Relaxed structures: P63/mmc K3Bi(10-11) on C2/m Ga2O3(100)

1 cell of K3Bi(10-11) on 4 of Ga2O3(100), with [1-210] along [010]; the film is strained by −0.8% and −3.9% in the plane and +1.8% along its normal. The learned potential PET-MAD placed the film on the substrate, for up to three pairs of terminations. DFT then relaxed up to 6 Å on each side of the interface, with the rest of the substrate held and the rest of the film rigid, and the same atoms of each slab alone.

The interface (10 Bi, 64 Ga, 30 K and 96 O atoms), relaxed in r2SCAN+rVV10:
200
Lattice="-6.0793 0 0 -3.0397 -11.6139 0 0 0 60.48" pbc="T T F"
O -7.601 -10.395 6.742
O -4.562 -10.395 6.742
O -4.562 -4.588 6.742
O -1.522 -4.588 6.742
O -7.599 -7.092 6.761
O -4.56 -7.092 6.761
O -4.56 -1.285 6.761
O -1.52 -1.285 6.761
Ga -6.081 -5.837 7.019
Ga -3.042 -5.837 7.019
Ga -6.081 -0.03 7.019
Ga -3.042 -0.03 7.019
Ga -7.6 -8.748 7.62
Ga -4.56 -8.748 7.62
Ga -4.56 -2.941 7.62
Ga -1.52 -2.941 7.62
O -6.08 -8.76 8.682
O -3.04 -8.76 8.682
O -6.08 -2.953 8.682
O -3.04 -2.953 8.682
O -6.079 -5.814 8.91
O -3.04 -5.814 8.91
O -6.079 -0.007 8.91
O -3.04 -0.007 8.91
Ga -7.599 -5.845 9.924
Ga -4.559 -5.845 9.924
Ga -4.559 -0.038 9.924
Ga -1.52 -0.038 9.924
Ga -6.081 -8.656 10.63
Ga -3.042 -8.656 10.63
Ga -6.081 -2.849 10.63
Ga -3.042 -2.849 10.63
O -7.6 -10.041 10.835
O -4.561 -10.041 10.835
O -7.601 -7.461 10.765
O -4.561 -7.461 10.765
O -4.561 -4.234 10.835
O -1.521 -4.234 10.835
O -4.561 -1.654 10.765
O -1.522 -1.654 10.765
O -6.079 -11.473 12.742
O -3.04 -11.473 12.742
O -6.079 -8.865 12.654
O -3.04 -8.865 12.654
O -6.079 -5.666 12.742
O -3.04 -5.666 12.742
O -6.079 -3.058 12.654
O -3.04 -3.058 12.654
Ga -7.599 -10.261 12.822
Ga -4.559 -10.261 12.822
Ga -4.559 -4.454 12.822
Ga -1.52 -4.454 12.822
Ga -6.079 -7.273 13.63
Ga -3.04 -7.273 13.63
Ga -6.079 -1.466 13.63
Ga -3.04 -1.466 13.63
O -7.599 -7.315 14.669
O -4.559 -7.315 14.669
O -4.559 -1.508 14.669
O -1.52 -1.508 14.669
O -7.599 -10.129 14.752
O -4.559 -10.129 14.752
O -4.559 -4.322 14.752
O -1.52 -4.322 14.752
Ga -6.079 -10.171 15.791
Ga -3.04 -10.171 15.791
Ga -6.079 -4.365 15.791
Ga -3.04 -4.365 15.791
Ga -7.599 -7.183 16.599
Ga -4.559 -7.183 16.599
Ga -4.559 -1.377 16.599
Ga -1.52 -1.377 16.599
O -6.079 -5.971 16.679
O -3.04 -5.971 16.679
O -6.079 -0.164 16.679
O -3.04 -0.164 16.679
O -6.079 -8.579 16.767
O -3.04 -8.579 16.767
O -6.079 -2.772 16.767
O -3.04 -2.772 16.767
O -7.599 -7.408 18.595
O -4.559 -7.408 18.595
O -4.559 -1.601 18.595
O -1.52 -1.601 18.595
O -7.599 -10.015 18.683
O -4.559 -10.015 18.683
O -4.559 -4.208 18.683
O -1.52 -4.208 18.683
Ga -6.079 -8.803 18.763
Ga -3.04 -8.803 18.763
Ga -6.079 -2.996 18.763
Ga -3.04 -2.996 18.763
Ga -7.599 -5.815 19.571
Ga -4.559 -5.815 19.571
Ga -4.559 -0.008 19.571
Ga -1.52 -0.008 19.571
O -6.079 -5.858 20.61
O -3.04 -5.858 20.61
O -6.079 -0.051 20.61
O -3.04 -0.051 20.61
O -6.079 -8.671 20.694
O -3.04 -8.671 20.694
O -6.079 -2.864 20.694
O -3.04 -2.864 20.694
Ga -7.599 -8.714 21.732
Ga -4.559 -8.714 21.732
Ga -4.559 -2.907 21.732
Ga -1.52 -2.907 21.732
Ga -6.079 -11.533 22.54
Ga -3.04 -11.533 22.54
Ga -6.079 -5.726 22.54
Ga -3.04 -5.726 22.54
O -7.599 -10.321 22.62
O -4.559 -10.321 22.62
O -4.559 -4.514 22.62
O -1.52 -4.514 22.62
O -7.599 -7.122 22.708
O -4.559 -7.122 22.708
O -4.559 -1.315 22.708
O -1.52 -1.315 22.708
O -6.075 -0.151 24.522
O -3.044 -0.151 24.522
O -6.085 -8.533 24.589
O -3.034 -8.533 24.59
O -6.09 -5.942 24.552
O -3.029 -5.941 24.552
O -6.088 -2.757 24.646
O -3.032 -2.757 24.646
Ga -7.599 -7.32 24.71
Ga -4.56 -7.325 24.699
Ga -4.56 -1.57 24.702
Ga -1.52 -1.553 24.706
Ga -6.101 -10.15 25.421
Ga -3.019 -10.15 25.421
Ga -6.13 -4.357 25.564
Ga -2.99 -4.357 25.564
O -4.56 -10.174 26.422
O -7.599 -10.165 26.494
O -4.56 -4.415 26.511
O -4.561 -7.274 26.637
O -1.52 -4.377 26.649
O -4.56 -1.396 26.63
O -7.6 -7.273 26.67
O -1.521 -1.4 26.652
Ga -6.066 -7.23 27.69
Ga -3.055 -7.231 27.688
Ga -6.077 -1.48 27.674
Ga -3.044 -1.48 27.675
Ga -4.56 -10.22 28.267
Ga -7.6 -10.172 28.4
Ga -4.561 -4.41 28.394
O -6.076 -11.444 28.621
O -3.044 -11.445 28.621
O -5.989 -3.05 28.647
O -3.132 -3.05 28.646
O -6.057 -8.884 28.654
O -3.064 -8.884 28.653
O -6.033 -5.69 28.724
O -3.088 -5.691 28.723
Ga -1.521 -4.263 28.922
K -7.607 -7.172 30.585
K -4.569 -1.642 30.73
K -4.572 -9.153 31.17
Bi -1.532 -3.945 31.787
Bi -7.613 -10.098 32.786
K -4.572 -4.704 33.316
K -1.534 -0.755 33.288
K -7.614 -6.975 34.458
K -4.575 -9.302 35.194
K -7.614 -11.528 35.944
K -1.534 -3.781 35.943
Bi -4.574 -6.087 36.741
Bi -1.534 -0.665 37.568
K -7.614 -6.839 38.365
K -4.574 -2.972 38.366
K -4.574 -9.151 39.172
K -7.614 -11.456 39.991
K -4.574 -6.021 40.797
K -1.534 -2.154 40.798
Bi -7.614 -8.328 41.594
Bi -4.574 -2.905 42.421
K -4.574 -9.079 43.218
K -1.534 -5.212 43.219
K -7.614 -11.392 44.026
K -1.534 -2.082 44.844
K -7.614 -8.262 45.65
K -4.574 -4.395 45.651
Bi -4.574 -10.568 46.447
Bi -1.534 -5.146 47.275
K -7.614 -11.319 48.072
K -4.574 -7.452 48.073
K -1.538 -2.048 48.991
K -4.573 -4.322 49.585
K -4.575 -10.397 50.283
K -7.615 -6.443 50.582
Bi -4.579 -1.145 51.405
Bi -4.573 -7.442 51.948
K -7.617 -9.136 53.059
K -1.54 -0.857 53.236
K -4.589 -4.367 53.431

The strained slab of P63/mmc K3Bi(10-11) alone (10 Bi and 30 K atoms), relaxed in r2SCAN+rVV10:
40
Lattice="-6.0793 0 0 -3.0397 -11.6139 0 0 0 36" pbc="T T F"
K -7.628 -6.897 6.579
K -4.592 -10.409 6.737
K -4.588 -2.129 6.924
Bi -1.54 -3.819 8.048
Bi -7.629 -10.121 8.579
K -4.582 -4.784 9.444
K -1.545 -0.85 9.699
K -7.622 -6.94 10.401
K -4.586 -9.22 11.036
K -7.624 -11.56 11.935
K -1.545 -3.814 11.934
Bi -4.584 -6.12 12.731
Bi -1.545 -0.698 13.559
K -7.624 -6.871 14.356
K -4.584 -3.004 14.357
K -4.584 -9.184 15.163
K -7.624 -11.488 15.981
K -4.584 -6.054 16.787
K -1.545 -2.187 16.788
Bi -7.624 -8.36 17.585
Bi -4.585 -2.938 18.412
K -4.584 -9.111 19.209
K -1.545 -5.244 19.21
K -7.624 -11.424 20.016
K -1.545 -2.115 20.834
K -7.624 -8.294 21.64
K -4.584 -4.427 21.641
Bi -4.584 -10.6 22.438
Bi -1.545 -5.178 23.265
K -7.624 -11.352 24.062
K -4.584 -7.485 24.063
K -1.549 -2.08 24.982
K -4.583 -4.355 25.576
K -4.585 -10.429 26.274
K -7.625 -6.476 26.573
Bi -4.59 -1.178 27.395
Bi -4.583 -7.475 27.938
K -7.628 -9.169 29.05
K -1.551 -0.889 29.227
K -4.599 -4.4 29.421

The interface (10 Bi, 64 Ga, 30 K and 96 O atoms), relaxed in r2SCAN+rVV10:
200
Lattice="-6.0793 0 0 -3.0397 -11.6139 0 0 0 61.44" pbc="T T F"
O -7.601 -10.395 6.723
O -4.562 -10.395 6.723
O -7.599 -7.092 6.742
O -4.56 -7.092 6.742
O -4.562 -4.588 6.723
O -1.522 -4.588 6.723
O -4.56 -1.285 6.742
O -1.52 -1.285 6.742
Ga -6.081 -5.837 7
Ga -3.042 -5.837 7
Ga -6.081 -0.03 7
Ga -3.042 -0.03 7
Ga -7.6 -8.748 7.601
Ga -4.56 -8.748 7.601
Ga -4.56 -2.941 7.601
Ga -1.52 -2.941 7.601
O -6.08 -8.76 8.663
O -3.04 -8.76 8.663
O -6.08 -2.953 8.663
O -3.04 -2.953 8.663
O -6.079 -5.814 8.891
O -3.04 -5.814 8.891
O -6.079 -0.007 8.891
O -3.04 -0.007 8.891
Ga -7.599 -5.845 9.906
Ga -4.559 -5.845 9.906
Ga -4.559 -0.038 9.906
Ga -1.52 -0.038 9.906
Ga -6.081 -8.656 10.612
Ga -3.042 -8.656 10.612
Ga -6.081 -2.849 10.612
Ga -3.042 -2.849 10.612
O -7.601 -7.461 10.747
O -4.561 -7.461 10.747
O -4.561 -1.654 10.747
O -1.522 -1.654 10.747
O -7.6 -10.041 10.816
O -4.561 -10.041 10.816
O -4.561 -4.234 10.816
O -1.521 -4.234 10.816
O -6.079 -8.865 12.635
O -3.04 -8.865 12.635
O -6.079 -3.058 12.635
O -3.04 -3.058 12.635
O -6.079 -11.473 12.723
O -3.04 -11.473 12.723
O -6.079 -5.666 12.723
O -3.04 -5.666 12.723
Ga -7.599 -10.261 12.803
Ga -4.559 -10.261 12.803
Ga -4.559 -4.454 12.803
Ga -1.52 -4.454 12.803
Ga -6.079 -7.273 13.611
Ga -3.04 -7.273 13.611
Ga -6.079 -1.466 13.611
Ga -3.04 -1.466 13.611
O -7.599 -7.315 14.65
O -4.559 -7.315 14.65
O -4.559 -1.508 14.65
O -1.52 -1.508 14.65
O -7.599 -10.129 14.733
O -4.559 -10.129 14.733
O -4.559 -4.322 14.733
O -1.52 -4.322 14.733
Ga -6.079 -10.171 15.772
Ga -3.04 -10.171 15.772
Ga -6.079 -4.365 15.772
Ga -3.04 -4.365 15.772
Ga -7.599 -7.183 16.58
Ga -4.559 -7.183 16.58
Ga -4.559 -1.377 16.58
Ga -1.52 -1.377 16.58
O -6.079 -8.579 16.748
O -3.04 -8.579 16.748
O -6.079 -5.971 16.66
O -3.04 -5.971 16.66
O -6.079 -2.772 16.748
O -3.04 -2.772 16.748
O -6.079 -0.164 16.66
O -3.04 -0.164 16.66
O -7.599 -7.408 18.577
O -4.559 -7.408 18.577
O -4.559 -1.601 18.577
O -1.52 -1.601 18.577
O -7.599 -10.015 18.665
O -4.559 -10.015 18.665
Ga -6.079 -8.803 18.745
Ga -3.04 -8.803 18.745
O -4.559 -4.208 18.665
O -1.52 -4.208 18.665
Ga -6.079 -2.996 18.745
Ga -3.04 -2.996 18.745
Ga -7.599 -5.815 19.552
Ga -4.559 -5.815 19.552
Ga -4.559 -0.008 19.552
Ga -1.52 -0.008 19.552
O -6.079 -5.858 20.591
O -3.04 -5.858 20.591
O -6.079 -0.051 20.591
O -3.04 -0.051 20.591
O -6.079 -8.671 20.675
O -3.04 -8.671 20.675
O -6.079 -2.864 20.675
O -3.04 -2.864 20.675
Ga -7.599 -8.714 21.714
Ga -4.559 -8.714 21.714
Ga -4.559 -2.907 21.714
Ga -1.52 -2.907 21.714
Ga -6.079 -11.533 22.521
Ga -3.04 -11.533 22.521
Ga -6.079 -5.726 22.521
Ga -3.04 -5.726 22.521
O -7.599 -10.321 22.601
O -4.559 -10.321 22.601
O -4.559 -4.514 22.601
O -1.52 -4.514 22.601
O -7.599 -7.122 22.689
O -4.559 -7.122 22.689
O -4.559 -1.315 22.689
O -1.52 -1.315 22.689
O -6.09 -5.968 24.512
O -3.037 -5.968 24.511
O -6.092 -0.147 24.523
O -3.034 -0.147 24.523
O -6.075 -8.56 24.619
O -3.059 -8.56 24.618
O -6.09 -2.74 24.564
O -3.037 -2.74 24.565
Ga -7.606 -7.38 24.698
Ga -4.566 -7.357 24.701
Ga -4.564 -1.531 24.677
Ga -1.524 -1.526 24.674
Ga -6.107 -4.351 25.406
Ga -3.024 -4.352 25.406
Ga -6.026 -10.169 25.513
Ga -3.112 -10.169 25.512
O -7.609 -10.198 26.437
O -4.566 -4.39 26.398
O -1.526 -4.388 26.478
O -4.569 -10.213 26.608
O -4.568 -1.483 26.61
O -1.527 -1.481 26.622
O -7.612 -7.245 26.653
O -4.572 -7.245 26.663
Ga -3.042 -1.458 27.648
Ga -6.094 -7.317 27.701
Ga -3.052 -7.316 27.703
Ga -6.092 -1.458 27.65
Ga -4.567 -4.357 28.246
Ga -7.613 -10.209 28.288
Ga -1.532 -4.388 28.384
O -9.043 -11.513 28.65
O -6.18 -11.512 28.643
O -6.065 -5.647 28.623
O -3.081 -5.648 28.627
O -6.063 -3.099 28.602
O -3.07 -3.098 28.598
O -6.167 -8.896 28.691
O -2.988 -8.9 28.686
Ga -4.578 -10.252 28.953
K -4.588 -1.339 30.613
K -7.673 -8.508 31.023
K -4.651 -5.985 30.993
Bi -4.629 -10.69 31.82
Bi -1.626 -5.606 33.004
K -7.697 -11.012 33.861
K -4.67 -7.742 33.923
K -1.617 -2.27 33.928
K -4.68 -4.497 35.211
K -4.677 -10.73 36.15
K -7.717 -6.863 36.151
Bi -4.677 -1.422 36.948
Bi -4.677 -7.614 37.775
K -7.717 -9.921 38.573
K -1.638 -2.174 38.572
K -4.677 -4.486 39.379
K -7.717 -6.791 40.197
K -4.677 -9.103 41.004
K -4.677 -1.357 41.003
Bi -1.638 -3.663 41.801
Bi -7.717 -9.855 42.628
K -4.677 -4.414 43.425
K -1.638 -0.547 43.426
K -7.717 -6.727 44.232
K -4.677 -9.031 45.05
K -7.717 -11.344 45.857
K -1.638 -3.597 45.856
Bi -4.677 -5.903 46.654
Bi -1.638 -0.481 47.481
K -7.717 -6.654 48.278
K -4.677 -2.788 48.279
K -4.681 -8.984 49.1
K -7.714 -11.327 50.364
K -1.635 -2.364 50.53
K -4.682 -5.754 50.702
Bi -7.725 -7.988 51.467
Bi -4.671 -2.699 52.555
K -4.679 -8.595 53.195
K -1.65 -5.101 53.41
K -1.624 -1.405 54.155

The strained slab of P63/mmc K3Bi(10-11) alone (10 Bi and 30 K atoms), relaxed in r2SCAN+rVV10:
40
Lattice="-6.0793 0 0 -3.0397 -11.6139 0 0 0 38.4" pbc="T T F"
K -4.898 -1.468 7.389
K -7.981 -9.31 7.884
K -4.949 -5.964 7.962
Bi -4.914 -11.589 8.813
Bi -1.908 -6.33 9.772
K -4.932 -8.534 10.629
K -4.919 -0.189 10.85
K -1.873 -2.98 10.928
K -4.921 -5.27 12.13
K -4.927 -11.49 13.006
K -7.966 -7.623 13.007
Bi -4.927 -2.182 13.804
Bi -4.927 -8.374 14.631
K -7.966 -10.681 15.429
K -1.887 -2.934 15.428
K -4.927 -5.246 16.235
K -7.966 -7.551 17.053
K -4.927 -9.863 17.86
K -4.927 -2.116 17.859
Bi -1.887 -4.423 18.657
Bi -7.966 -10.615 19.484
K -4.927 -5.174 20.281
K -1.887 -1.307 20.282
K -7.966 -7.487 21.088
K -4.927 -9.791 21.907
K -1.887 -4.357 22.713
K -4.927 -0.49 22.713
Bi -4.927 -6.663 23.51
Bi -1.887 -1.241 24.337
K -7.966 -7.414 25.134
K -4.927 -3.547 25.135
K -4.931 -9.744 25.956
K -4.923 -0.473 27.22
K -1.884 -3.124 27.386
K -4.931 -6.514 27.558
Bi -7.974 -8.748 28.323
Bi -4.92 -3.459 29.411
K -4.929 -9.355 30.051
K -1.899 -5.861 30.266
K -1.874 -2.165 31.011
